Relaxed structures: ScNi4Ga

In ScNi4Ga, every Ga atom was replaced by Al, In or Pb. Each began in the structure of ScNi4Ga, and the atoms and the lattice relaxed within its symmetry.

ScNi4Ga (Cmmm), relaxed in optB86b-vdW (VASP):
{"group": "Cmmm", "cell": {"a": 4.811, "b": 8.174, "c": 3.997}, "sites": [["Ga", "2c", 0, 0.5, 0.5], ["Ni", "4f", 0.25, 0.25, 0.5], ["Ni", "4i", 0, 0.3292, 0], ["Sc", "2a", 0, 0, 0]]}

ScNi4Ga (Cmmm), relaxed in HSE03 (our DFT code):
{"group": "Cmmm", "cell": {"a": 4.834, "b": 8.12, "c": 4.008}, "sites": [["Ga", "2c", 0, 0.5, 0.5], ["Ni", "4f", 0.25, 0.25, 0.5], ["Ni", "4i", 0, 0.3317, 0], ["Sc", "2a", 0, 0, 0]]}

ScNi4Al (Cmmm), relaxed in PBEsol (our DFT code):
{"group": "Cmmm", "cell": {"a": 4.783, "b": 8.135, "c": 3.97}, "sites": [["Al", "2c", 0, 0.5, 0.5], ["Ni", "4f", 0.25, 0.25, 0.5], ["Ni", "4i", 0, 0.3289, 0], ["Sc", "2a", 0, 0, 0]]}

ScNi4Al (Cmmm), relaxed in optB86b-vdW (VASP):
{"group": "Cmmm", "cell": {"a": 4.819, "b": 8.161, "c": 3.996}, "sites": [["Al", "2c", 0, 0.5, 0.5], ["Ni", "4f", 0.25, 0.25, 0.5], ["Ni", "4i", 0, 0.3299, 0], ["Sc", "2a", 0, 0, 0]]}

ScNi4Al (Cmmm), relaxed in BEEF-vdW (VASP):
{"group": "Cmmm", "cell": {"a": 4.879, "b": 8.235, "c": 4.046}, "sites": [["Al", "2c", 0, 0.5, 0.5], ["Ni", "4f", 0.25, 0.25, 0.5], ["Ni", "4i", 0, 0.3313, 0], ["Sc", "2a", 0, 0, 0]]}

ScNi4Al (Cmmm), relaxed in HSE03 (our DFT code):
{"group": "Cmmm", "cell": {"a": 4.842, "b": 8.088, "c": 3.997}, "sites": [["Al", "2c", 0, 0.5, 0.5], ["Ni", "4f", 0.25, 0.25, 0.5], ["Ni", "4i", 0, 0.3327, 0], ["Sc", "2a", 0, 0, 0]]}

ScNi4Al (Cmmm), relaxed in HSE06 (our DFT code):
{"group": "Cmmm", "cell": {"a": 4.84, "b": 8.077, "c": 3.997}, "sites": [["Al", "2c", 0, 0.5, 0.5], ["Ni", "4f", 0.25, 0.25, 0.5], ["Ni", "4i", 0, 0.3329, 0], ["Sc", "2a", 0, 0, 0]]}

ScNi4In (Cmmm), unstable to distortion according to a learned potential, relaxed in r2SCAN (our DFT code):
{"group": "Cmmm", "cell": {"a": 4.812, "b": 8.759, "c": 4.061}, "sites": [["In", "2c", 0, 0.5, 0.5], ["Ni", "4f", 0.25, 0.25, 0.5], ["Ni", "4i", 0, 0.3089, 0], ["Sc", "2a", 0, 0, 0]]}

ScNi4In (Cmmm), unstable to distortion according to a learned potential, relaxed in PBEsol (our DFT code):
{"group": "Cmmm", "cell": {"a": 4.79, "b": 8.718, "c": 4.047}, "sites": [["In", "2c", 0, 0.5, 0.5], ["Ni", "4f", 0.25, 0.25, 0.5], ["Ni", "4i", 0, 0.3089, 0], ["Sc", "2a", 0, 0, 0]]}

ScNi4In (Cmmm), unstable to distortion according to a learned potential, relaxed in optB86b-vdW (VASP):
{"group": "Cmmm", "cell": {"a": 4.819, "b": 8.769, "c": 4.079}, "sites": [["In", "2c", 0, 0.5, 0.5], ["Ni", "4f", 0.25, 0.25, 0.5], ["Ni", "4i", 0, 0.3095, 0], ["Sc", "2a", 0, 0, 0]]}

ScNi4In (Cmmm), unstable to distortion according to a learned potential, relaxed in BEEF-vdW (VASP):
{"group": "Cmmm", "cell": {"a": 4.885, "b": 8.875, "c": 4.143}, "sites": [["In", "2c", 0, 0.5, 0.5], ["Ni", "4f", 0.25, 0.25, 0.5], ["Ni", "4i", 0, 0.3103, 0], ["Sc", "2a", 0, 0, 0]]}

ScNi4In (Cmmm), unstable to distortion according to a learned potential, relaxed in HSE03 (our DFT code):
{"group": "Cmmm", "cell": {"a": 4.846, "b": 8.69, "c": 4.09}, "sites": [["In", "2c", 0, 0.5, 0.5], ["Ni", "4f", 0.25, 0.25, 0.5], ["Ni", "4i", 0, 0.3137, 0], ["Sc", "2a", 0, 0, 0]]}

ScNi4In (Cmmm), unstable to distortion according to a learned potential, relaxed in HSE06 (our DFT code):
{"group": "Cmmm", "cell": {"a": 4.844, "b": 8.673, "c": 4.09}, "sites": [["In", "2c", 0, 0.5, 0.5], ["Ni", "4f", 0.25, 0.25, 0.5], ["Ni", "4i", 0, 0.3143, 0], ["Sc", "2a", 0, 0, 0]]}

ScNi4Pb (Cmmm), unstable to distortion according to a learned potential, relaxed in PBEsol (our DFT code):
{"group": "Cmmm", "cell": {"a": 4.846, "b": 8.835, "c": 4.085}, "sites": [["Ni", "4f", 0.25, 0.25, 0.5], ["Ni", "4i", 0, 0.3027, 0], ["Pb", "2c", 0, 0.5, 0.5], ["Sc", "2a", 0, 0, 0]]}

ScNi4Pb (Cmmm), unstable to distortion according to a learned potential, relaxed in optB86b-vdW (VASP):
{"group": "Cmmm", "cell": {"a": 4.875, "b": 8.895, "c": 4.119}, "sites": [["Ni", "4f", 0.25, 0.25, 0.5], ["Ni", "4i", 0, 0.3022, 0], ["Pb", "2c", 0, 0.5, 0.5], ["Sc", "2a", 0, 0, 0]]}

ScNi4Pb (Cmmm), unstable to distortion according to a learned potential, relaxed in BEEF-vdW (VASP):
{"group": "Cmmm", "cell": {"a": 4.943, "b": 9.007, "c": 4.187}, "sites": [["Ni", "4f", 0.25, 0.25, 0.5], ["Ni", "4i", 0, 0.3024, 0], ["Pb", "2c", 0, 0.5, 0.5], ["Sc", "2a", 0, 0, 0]]}

ScNi4Pb (Cmmm), unstable to distortion according to a learned potential, relaxed in HSE03 (our DFT code):
{"group": "Cmmm", "cell": {"a": 4.912, "b": 8.785, "c": 4.118}, "sites": [["Ni", "4f", 0.25, 0.25, 0.5], ["Ni", "4i", 0, 0.3081, 0], ["Pb", "2c", 0, 0.5, 0.5], ["Sc", "2a", 0, 0, 0]]}

ScNi4Pb (Cmmm), unstable to distortion according to a learned potential, relaxed in HSE06 (our DFT code):
{"group": "Cmmm", "cell": {"a": 4.911, "b": 8.767, "c": 4.116}, "sites": [["Ni", "4f", 0.25, 0.25, 0.5], ["Ni", "4i", 0, 0.3089, 0], ["Pb", "2c", 0, 0.5, 0.5], ["Sc", "2a", 0, 0, 0]]}

ScNi4Pb (Cmmm), unstable to distortion according to a learned potential, relaxed in LDA (SIESTA):
{"group": "Cmmm", "cell": {"a": 4.787, "b": 8.814, "c": 4.046}, "sites": [["Ni", "4f", 0.25, 0.25, 0.5], ["Ni", "4i", 0, 0.2988, 0], ["Pb", "2c", 0, 0.5, 0.5], ["Sc", "2a", 0, 0, 0]]}

ScNi4Pb (Cmmm), held on the lattice of ScNi4Ga, relaxed in r2SCAN (our DFT code):
{"group": "Cmmm", "cell": {"a": 4.798, "b": 8.173, "c": 3.979}, "sites": [["Ni", "4f", 0.25, 0.25, 0.5], ["Ni", "4i", 0, 0.3052, 0], ["Pb", "2c", 0, 0.5, 0.5], ["Sc", "2a", 0, 0, 0]]}

ScNi4Pb (Cmmm), held on the lattice of ScNi4Ga, relaxed in PBEsol (our DFT code):
{"group": "Cmmm", "cell": {"a": 4.779, "b": 8.141, "c": 3.968}, "sites": [["Ni", "4f", 0.25, 0.25, 0.5], ["Ni", "4i", 0, 0.3056, 0], ["Pb", "2c", 0, 0.5, 0.5], ["Sc", "2a", 0, 0, 0]]}

ScNi4Pb (Cmmm), held on the lattice of ScNi4Ga, relaxed in optB86b-vdW (VASP):
{"group": "Cmmm", "cell": {"a": 4.811, "b": 8.174, "c": 3.997}, "sites": [["Ni", "4f", 0.25, 0.25, 0.5], ["Ni", "4i", 0, 0.3054, 0], ["Pb", "2c", 0, 0.5, 0.5], ["Sc", "2a", 0, 0, 0]]}

ScNi4Pb (Cmmm), held on the lattice of ScNi4Ga, relaxed in BEEF-vdW (VASP):
{"group": "Cmmm", "cell": {"a": 4.873, "b": 8.269, "c": 4.055}, "sites": [["Ni", "4f", 0.25, 0.25, 0.5], ["Ni", "4i", 0, 0.306, 0], ["Pb", "2c", 0, 0.5, 0.5], ["Sc", "2a", 0, 0, 0]]}

ScNi4Pb (Cmmm), held on the lattice of ScNi4Ga, relaxed in HSE03 (our DFT code):
{"group": "Cmmm", "cell": {"a": 4.834, "b": 8.12, "c": 4.008}, "sites": [["Ni", "4f", 0.25, 0.25, 0.5], ["Ni", "4i", 0, 0.3088, 0], ["Pb", "2c", 0, 0.5, 0.5], ["Sc", "2a", 0, 0, 0]]}

ScNi4Pb (Cmmm), held on the lattice of ScNi4Ga, relaxed in HSE06 (our DFT code):
{"group": "Cmmm", "cell": {"a": 4.832, "b": 8.105, "c": 4.007}, "sites": [["Ni", "4f", 0.25, 0.25, 0.5], ["Ni", "4i", 0, 0.3091, 0], ["Pb", "2c", 0, 0.5, 0.5], ["Sc", "2a", 0, 0, 0]]}
